Relaxed crystal structures

Th2CoSi3 (P6/mmm), relaxed in r2SCAN:
{"group": "P6/mmm", "cell": {"a": 8.038, "c": 4.237}, "sites": [["Th", "1a", 0, 0, 0], ["Th", "3f", 0.5, 0, 0], ["Co", "2d", "1/3", "2/3", 0.5], ["Si", "6m", 0.1716, 0.3432, 0.5]]}

Y3CoSi4 (P-62c), relaxed in r2SCAN:
{"group": "P-62c", "cell": {"a": 6.913, "c": 7.876}, "sites": [["Y", "6g", 0.666, 0, 0], ["Co", "2c", "1/3", "2/3", 0.25], ["Si", "2b", 0, 0, 0.25], ["Si", "6h", 0.3338, -0.0109, 0.25]]}

Th2CoSi3 (Fmmm), relaxed in r2SCAN:
{"group": "Fmmm", "cell": {"a": 8.036, "b": 13.894, "c": 8.518}, "sites": [["Th", "8i", 0, 0, 0.2506], ["Th", "8f", 0.25, 0.25, 0.25], ["Co", "8h", 0, 0.3335, 0], ["Si", "8h", 0, 0.1727, 0], ["Si", "16o", 0.2574, 0.0861, 0]]}

ScCoSi2 (Cmcm), relaxed in r2SCAN:
{"group": "Cmcm", "cell": {"a": 3.821, "b": 16.176, "c": 3.817}, "sites": [["Sc", "4c", 0, 0.1097, 0.25], ["Co", "4c", 0, 0.3247, 0.25], ["Si", "4c", 0, 0.458, 0.25], ["Si", "4c", 0, 0.7497, 0.25]]}

La3CoSi5 (R32), relaxed in revTPSS:
{"group": "R32", "cell": {"a": 6.998, "c": 13.135}, "sites": [["La", "9e", 0.6682, 0, 0.5], ["Co", "3a", 0, 0, 0], ["Si", "6c", 0, 0, 0.3318], ["Si", "9d", 0.3169, 0, 0]]}
